Relaxed point defects in W4Se11In3 (P3)

Each is one defect in a periodic cell, named by the atoms that it adds and removes. Nearby atoms may have rearranged, and its site needn't be the most stable one. Unless it was free, the lattice is the bulk crystal's, which may come from another functional.

Se in place of one In atom (In17Se67W24, charge -1), relaxed in r2SCAN+rVV10:
108
Lattice="9.9736 5.7583 0 0 11.5165 0 0 0 22.0185" pbc="T T T"
Se 1.653 0.97 1.71
Se 3.323 3.85 1.71
Se 6.645 3.848 1.71
Se 1.656 6.723 1.715
Se 4.979 6.732 1.715
Se 8.301 6.723 1.712
Se -0.001 9.606 1.714
Se 3.318 9.603 1.715
Se 6.649 9.605 1.714
Se 9.967 9.608 1.712
Se 4.98 12.479 1.709
Se 8.304 12.489 1.713
W 3.318 1.928 3.361
W 1.657 4.802 3.368
W 4.986 4.811 3.366
W 8.307 4.803 3.367
W 3.314 7.686 3.372
W 6.642 7.687 3.37
W 9.961 7.688 3.364
W 1.659 10.569 3.37
W 4.981 10.559 3.366
W 8.308 10.57 3.369
W 6.635 13.448 3.365
W 9.968 13.446 3.368
Se 1.651 0.979 5.018
Se 3.332 3.845 5.017
Se 6.644 3.848 5.03
Se 1.651 6.716 5.026
Se 4.978 6.73 5.03
Se 8.303 6.718 5.023
Se 0.003 9.607 5.027
Se 3.32 9.604 5.033
Se 6.653 9.607 5.026
Se 9.968 9.603 5.03
Se 4.974 12.474 5.017
Se 8.299 12.497 5.019
Se 8.78 11.313 8.316
Se 2.18 3.841 8.376
Se 2.179 11.391 8.354
Se 5.571 13.462 8.361
Se 2.218 7.639 8.521
Se 8.805 7.588 8.522
Se 5.513 9.456 8.493
Se 5.558 5.739 8.645
Se 8.854 15.339 8.58
In 9.859 13.207 9.673
In 3.294 13.372 9.654
In 6.582 11.479 9.814
In -0.001 3.754 9.898
In 3.277 5.682 9.922
In 3.326 9.595 9.916
In 0.057 11.528 9.941
In 6.619 15.276 9.976
In 6.66 7.666 10.073
Se 4.432 11.621 11.532
Se 1.209 1.956 11.611
Se 1.047 5.77 11.611
Se 7.755 13.39 11.643
Se 7.759 9.639 11.733
Se 4.47 3.953 11.819
Se 1.143 9.653 11.75
Se 7.855 5.804 11.931
Se 4.379 7.788 11.925
In 5.512 13.336 13.543
In 2.13 3.852 13.557
In 9.063 7.767 13.601
In 5.401 9.849 13.596
In 8.893 11.552 13.62
In 5.572 5.836 13.686
In 8.873 15.272 13.778
In 2.202 7.564 13.865
Se 1.812 10.509 13.857
Se 0.039 1.938 17.17
Se 3.345 1.938 17.162
Se 1.684 4.824 17.163
Se 5.003 4.808 17.16
Se 8.336 4.831 17.159
Se 0.027 7.7 17.152
Se 3.359 7.706 17.166
Se 6.674 7.701 17.151
Se 1.694 10.584 17.179
Se 5.004 10.586 17.17
Se 8.33 10.568 17.16
Se 6.678 13.455 17.159
W 1.692 0.981 18.833
W 0.025 3.858 18.819
W 3.345 3.857 18.82
W 6.675 3.859 18.813
W 1.689 6.742 18.815
W 5.018 6.731 18.813
W 8.338 6.746 18.817
W 0.024 9.619 18.815
W 3.353 9.621 18.83
W 6.667 9.616 18.818
W 5.014 12.502 18.823
W 8.34 12.493 18.813
Se 0.022 1.943 20.482
Se 3.353 1.944 20.484
Se 1.683 4.824 20.476
Se 5.012 4.815 20.473
Se 8.334 4.822 20.47
Se 0.024 7.699 20.471
Se 3.355 7.692 20.474
Se 6.671 7.697 20.473
Se 1.683 10.572 20.483
Se 5.013 10.582 20.483
Se 8.332 10.576 20.472
Se 6.682 13.459 20.472

Se in place of one In atom (In17Se67W24, charge -3), relaxed in r2SCAN+rVV10:
108
Lattice="9.9736 5.7583 0 0 11.5165 0 0 0 22.0185" pbc="T T T"
Se 3.27 3.682 1.722
Se 1.604 6.558 1.73
Se 4.923 6.566 1.73
Se 8.247 6.56 1.719
Se 3.268 9.436 1.726
Se 6.594 9.438 1.724
Se 9.917 9.448 1.722
Se 1.598 12.321 1.718
Se 4.928 12.314 1.721
Se 8.249 12.324 1.725
Se 6.594 15.201 1.721
Se 9.922 15.194 1.723
W 1.606 4.639 3.385
W 4.934 4.644 3.378
W 3.26 7.523 3.389
W 6.59 7.519 3.383
W 9.903 7.529 3.371
W 1.607 10.402 3.377
W 4.93 10.395 3.38
W 8.254 10.404 3.379
W 3.265 13.275 3.372
W 6.582 13.285 3.379
W 9.915 13.276 3.383
W 8.259 16.159 3.375
Se 3.28 3.674 5.03
Se 4.925 6.563 5.047
Se 8.254 6.556 5.044
Se 3.269 9.444 5.049
Se 6.6 9.439 5.037
Se 9.916 9.442 5.046
Se 1.587 12.332 5.019
Se 4.924 12.311 5.038
Se 8.241 12.327 5.035
Se 6.602 15.208 5.04
Se 9.926 15.198 5.037
Se 1.601 6.554 5.052
Se 2.493 11.736 8.212
Se 5.669 13.8 8.184
Se 2.285 4.148 8.285
Se 9.088 11.896 8.425
Se 8.932 15.692 8.414
Se 2.355 7.983 8.528
Se 5.703 9.711 8.472
Se 8.838 8.012 8.554
Se 5.677 6.176 8.749
In 0.282 0.36 9.58
In 6.76 11.82 9.595
In 3.461 2.221 9.672
In 6.721 4.047 9.817
In 0.178 4.178 9.927
In 3.312 5.958 9.899
In 3.492 9.926 9.907
In 0.115 8.065 9.99
In 6.787 8.021 10.306
Se 4.759 11.929 11.376
Se 1.31 2.226 11.491
Se 1.174 10.106 11.488
Se 4.582 4.175 11.592
Se 8.031 10.141 11.605
Se 7.894 13.98 11.705
Se 1.352 6.12 11.761
Se 4.588 8.288 12.179
Se 7.754 6.409 12.466
In 2.33 4.055 13.543
In 9.23 8.469 13.592
In 9.164 15.728 13.574
In 5.24 6.011 13.733
In 2.201 8.767 13.794
In 5.652 10.331 13.753
In 8.493 12.016 13.752
In 5.006 13.546 13.772
Se 3.145 11.346 14.468
Se 1.597 4.563 17.141
Se 4.915 4.551 17.136
Se 3.262 7.435 17.124
Se 6.583 7.448 17.123
Se 9.915 7.434 17.132
Se 1.584 10.316 17.134
Se 4.923 10.313 17.134
Se 8.241 10.315 17.129
Se 3.255 13.211 17.135
Se 6.59 13.197 17.135
Se 9.905 13.205 17.131
Se 8.239 16.075 17.142
W 3.26 3.607 18.814
W 1.596 6.488 18.792
W 4.927 6.477 18.789
W 8.243 6.482 18.791
W 3.256 9.359 18.785
W 6.589 9.359 18.807
W 9.904 9.36 18.791
W 1.607 12.232 18.793
W 4.915 12.238 18.785
W 8.252 12.231 18.797
W 6.576 15.118 18.801
W 9.903 15.116 18.808
Se 3.263 7.441 20.444
Se 9.911 7.438 20.445
Se 4.915 10.321 20.448
Se 6.582 13.192 20.448
Se 1.588 4.569 20.452
Se 4.922 4.568 20.461
Se 6.584 7.438 20.451
Se 1.6 10.317 20.455
Se 8.25 10.318 20.458
Se 3.262 13.196 20.457
Se 9.907 13.196 20.456
Se 8.239 16.082 20.456

Se in place of one In atom (In17Se67W24, charge -2, atomic moments summing to 0.6 μB), relaxed in r2SCAN+rVV10:
108
Lattice="9.9736 5.7583 0 0 11.5165 0 0 0 22.0185" pbc="T T T"
Se 3.25 3.639 1.7
Se 1.585 6.515 1.708
Se 4.904 6.521 1.706
Se 8.228 6.517 1.696
Se 3.249 9.393 1.703
Se 6.575 9.394 1.702
Se 9.898 9.405 1.699
Se 1.579 12.277 1.693
Se 4.912 12.271 1.7
Se 8.23 12.28 1.705
Se 9.901 15.149 1.699
Se 6.575 15.156 1.7
W 9.884 7.485 3.346
W 3.246 13.231 3.349
W 1.587 4.596 3.362
W 4.914 4.6 3.356
W 3.241 7.479 3.366
W 6.57 7.474 3.36
W 1.587 10.357 3.353
W 4.911 10.352 3.358
W 8.235 10.359 3.358
W 6.565 13.241 3.36
W 9.896 13.233 3.361
W 8.241 16.117 3.353
Se 3.259 3.628 5.007
Se 1.582 6.512 5.028
Se 4.905 6.519 5.022
Se 8.235 6.516 5.021
Se 3.249 9.401 5.024
Se 6.579 9.393 5.014
Se 9.897 9.398 5.022
Se 1.568 12.286 4.99
Se 4.905 12.269 5.016
Se 8.225 12.28 5.016
Se 6.583 15.166 5.014
Se 9.905 15.154 5.014
Se 2.451 11.831 8.205
Se 5.69 13.837 8.177
Se 2.234 4.274 8.266
Se 5.718 9.744 8.521
Se 9.077 11.96 8.535
Se 8.976 15.762 8.479
Se 2.318 8.039 8.558
Se 8.864 8.089 8.623
Se 5.733 6.204 8.68
In 3.442 2.346 9.573
In 6.739 11.869 9.622
In 0.292 0.43 9.679
In 6.736 4.085 9.814
In 3.376 6.044 9.849
In 3.469 10.021 9.847
In 0.187 4.238 9.987
In 0.109 8.147 10.073
In 6.794 8.018 10.31
Se 4.742 12.021 11.362
Se 1.363 2.296 11.507
Se 4.566 4.254 11.522
Se 1.25 10.151 11.544
Se 1.319 6.149 11.817
Se 7.944 10.198 11.755
Se 7.886 14.097 11.816
Se 4.554 8.188 12.118
Se 7.824 6.502 12.493
In 5.56 10.309 13.401
In 2.418 4.145 13.607
In 9.372 8.517 13.624
In 9.216 15.842 13.619
In 5.339 5.97 13.749
In 8.977 12.119 13.672
In 2.196 8.729 13.838
In 5.027 13.654 13.775
Se 3.31 11.285 14.482
Se 3.256 7.427 17.139
Se 6.575 7.436 17.141
Se 9.902 7.424 17.147
Se 1.575 10.307 17.15
Se 8.23 10.302 17.142
Se 6.578 13.184 17.145
Se 9.898 13.197 17.145
Se 4.904 4.541 17.154
Se 1.585 4.552 17.154
Se 4.928 10.298 17.156
Se 3.246 13.205 17.154
Se 8.227 16.065 17.153
W 3.248 3.597 18.825
W 1.586 6.477 18.803
W 4.918 6.466 18.803
W 8.234 6.469 18.805
W 6.582 9.346 18.826
W 9.894 9.348 18.803
W 3.252 9.351 18.797
W 1.594 12.225 18.806
W 4.908 12.223 18.798
W 8.243 12.221 18.804
W 6.568 15.105 18.811
W 9.893 15.107 18.816
Se 1.577 4.56 20.465
Se 4.913 4.555 20.473
Se 3.252 7.431 20.456
Se 6.575 7.423 20.468
Se 9.9 7.427 20.46
Se 1.59 10.306 20.465
Se 4.907 10.31 20.466
Se 8.243 10.31 20.471
Se 3.252 13.185 20.468
Se 6.574 13.18 20.458
Se 9.897 13.187 20.465
Se 8.23 16.069 20.467

Se in place of one W atom (In18Se67W23, charge -2), relaxed in r2SCAN+rVV10:
108
Lattice="9.9736 5.7583 0 0 11.5165 0 0 0 22.0185" pbc="T T T"
Se 1.653 0.965 1.686
Se 3.32 3.845 1.691
Se 6.643 3.842 1.692
Se 1.653 6.72 1.692
Se 4.977 6.724 1.692
Se 8.302 6.716 1.692
Se 3.315 9.601 1.685
Se 6.644 9.602 1.69
Se 9.967 9.603 1.692
Se 4.98 12.476 1.691
Se 8.304 12.483 1.695
Se 9.971 15.359 1.688
W 3.316 1.923 3.344
W 4.983 4.805 3.349
W 3.312 7.685 3.349
W 6.641 7.682 3.348
W 9.962 7.683 3.347
W 1.657 10.562 3.347
W 4.977 10.555 3.349
W 1.655 4.8 3.351
W 8.306 4.797 3.35
W 8.306 10.563 3.351
W 6.637 13.441 3.351
W 9.966 13.442 3.35
Se 1.651 0.97 5.001
Se 3.326 3.842 5.003
Se 6.643 3.842 5.013
Se 1.653 6.716 5.006
Se 4.976 6.728 5.005
Se 8.301 6.716 5.004
Se 0.001 9.603 5.008
Se 3.316 9.601 5.012
Se 6.648 9.601 5.006
Se 9.966 9.6 5.012
Se 4.974 12.473 5.003
Se 8.301 12.485 5.009
Se 2.156 3.793 8.493
Se 2.195 11.433 8.497
Se 5.559 13.378 8.55
Se 5.538 5.688 8.561
Se 2.164 7.643 8.588
Se 8.844 7.62 8.59
Se 5.524 9.523 8.571
Se 8.829 11.456 8.649
Se 8.856 15.278 8.612
In 3.29 5.692 9.919
In 3.297 13.384 9.877
In 6.628 7.622 10.006
In 9.972 9.532 10.029
In 3.307 9.57 9.987
In 0.012 11.468 9.987
In 6.601 11.451 10.034
In 6.633 15.296 10.004
In 9.952 13.383 10.072
Se 1.181 1.948 11.767
Se 4.436 3.901 11.791
Se 1.158 5.787 11.846
Se 7.765 5.81 11.846
Se 4.441 7.724 11.834
Se 4.478 11.559 11.781
Se 7.805 9.623 11.923
Se 1.185 9.698 11.864
Se 7.773 13.544 11.943
In 2.259 3.803 13.72
In 5.516 5.792 13.695
In 8.987 7.606 13.74
In 5.486 9.631 13.731
In 8.904 11.57 13.742
In 5.434 13.453 13.723
In 2.215 7.718 13.778
In 8.988 15.451 13.793
In 2.212 11.551 14.003
Se 9.797 7.74 17.001
Se 1.669 10.454 17.034
Se 1.664 4.765 17.112
Se 5.027 4.799 17.09
Se 8.336 4.821 17.104
Se 0.022 7.629 17.059
Se 3.345 7.629 17.082
Se 6.599 7.713 17.054
Se 4.958 10.577 17.122
Se 8.268 10.576 17.084
Se 3.484 13.456 17.073
Se 6.733 13.468 17.06
W 1.68 6.7 18.742
W 5.006 6.712 18.748
W 8.191 6.747 18.744
W 0.008 9.53 18.713
W 3.326 9.526 18.732
W 8.342 12.479 18.745
W 6.69 15.363 18.749
Se 1.59 1.704 18.821
W 3.411 3.863 18.757
W 6.626 9.608 18.751
W 9.882 9.627 18.755
W 5.136 12.513 18.758
Se 1.666 10.493 20.342
Se 1.665 4.779 20.4
Se 5.04 4.812 20.421
Se 3.331 7.646 20.407
Se 0.031 7.658 20.407
Se 6.595 7.71 20.436
Se 4.951 10.56 20.382
Se 8.272 10.592 20.423
Se 6.741 13.472 20.44
Se 8.364 16.323 20.372
Se 9.76 7.738 20.503
Se 3.525 13.468 20.457

Se in place of one W atom (In18Se67W23, charge -1, atomic moments summing to 0.8 μB), relaxed in r2SCAN+rVV10:
108
Lattice="9.9736 5.7583 0 0 11.5165 0 0 0 22.0185" pbc="T T T"
Se 1.654 0.966 1.684
Se 3.321 3.847 1.689
Se 6.644 3.843 1.69
Se 1.654 6.721 1.69
Se 4.977 6.726 1.691
Se 8.302 6.719 1.689
Se 3.316 9.602 1.684
Se 6.644 9.603 1.689
Se 9.967 9.605 1.69
Se 4.981 12.477 1.69
Se 8.304 12.485 1.692
Se 9.972 15.36 1.686
W 3.316 1.925 3.342
W 1.656 4.801 3.347
W 4.983 4.807 3.347
W 8.307 4.798 3.346
W 3.312 7.686 3.346
W 6.641 7.684 3.345
W 9.962 7.685 3.343
W 1.657 10.564 3.344
W 4.978 10.557 3.346
W 8.306 10.565 3.347
W 6.638 13.442 3.348
W 9.967 13.443 3.347
Se 1.651 0.972 4.997
Se 3.326 3.844 5
Se 6.644 3.844 5.009
Se 1.653 6.717 5.002
Se 4.976 6.729 5.002
Se 8.302 6.717 5
Se 0.002 9.604 5.004
Se 3.317 9.602 5.008
Se 6.648 9.602 5.002
Se 9.967 9.601 5.008
Se 4.975 12.474 5
Se 8.302 12.486 5.006
Se 2.156 3.777 8.52
Se 5.541 5.666 8.55
Se 2.196 11.429 8.484
Se 2.154 7.625 8.571
Se 8.83 7.621 8.587
Se 5.527 9.514 8.568
Se 5.554 13.358 8.556
Se 8.846 15.263 8.61
Se 8.837 11.444 8.651
In 3.297 5.694 9.913
In 3.298 13.363 9.882
In 6.614 7.597 9.996
In 9.964 9.521 10.028
In 3.298 9.552 9.953
In 6.604 11.437 10.021
In 0.006 11.462 9.954
In 6.626 15.281 10.003
In 9.951 13.374 10.065
Se 1.163 1.957 11.781
Se 4.446 3.909 11.799
Se 4.442 7.728 11.818
Se 1.17 9.703 11.838
Se 4.47 11.56 11.788
Se 1.172 5.801 11.857
Se 7.778 5.812 11.851
Se 7.793 9.654 11.931
Se 7.762 13.528 11.938
In 2.269 3.796 13.718
In 5.533 5.813 13.689
In 8.939 7.659 13.714
In 5.498 9.611 13.718
In 5.424 13.473 13.722
In 2.194 7.756 13.756
In 8.929 11.575 13.752
In 8.969 15.394 13.769
In 2.251 11.56 13.902
Se 1.666 10.453 17.049
Se 1.663 4.766 17.121
Se 5.027 4.801 17.1
Se 8.339 4.823 17.114
Se 0.021 7.627 17.07
Se 3.341 7.618 17.083
Se 6.596 7.711 17.074
Se 9.816 7.723 17.056
Se 4.959 10.583 17.127
Se 8.269 10.571 17.091
Se 3.493 13.468 17.076
Se 6.735 13.47 17.073
W 0.016 9.532 18.725
W 3.312 9.517 18.731
Se 1.636 1.724 18.837
W 3.411 3.871 18.772
W 1.678 6.7 18.751
W 4.998 6.713 18.757
W 8.198 6.745 18.763
W 6.624 9.613 18.76
W 9.886 9.636 18.77
W 5.133 12.52 18.766
W 8.341 12.47 18.754
W 6.693 15.368 18.758
Se 1.668 10.501 20.327
Se 1.664 4.786 20.417
Se 5.043 4.818 20.432
Se 3.327 7.643 20.416
Se 0.027 7.653 20.415
Se 6.587 7.712 20.44
Se 4.943 10.564 20.386
Se 8.268 10.592 20.436
Se 6.741 13.473 20.446
Se 8.365 16.322 20.39
Se 9.767 7.74 20.507
Se 3.537 13.487 20.49
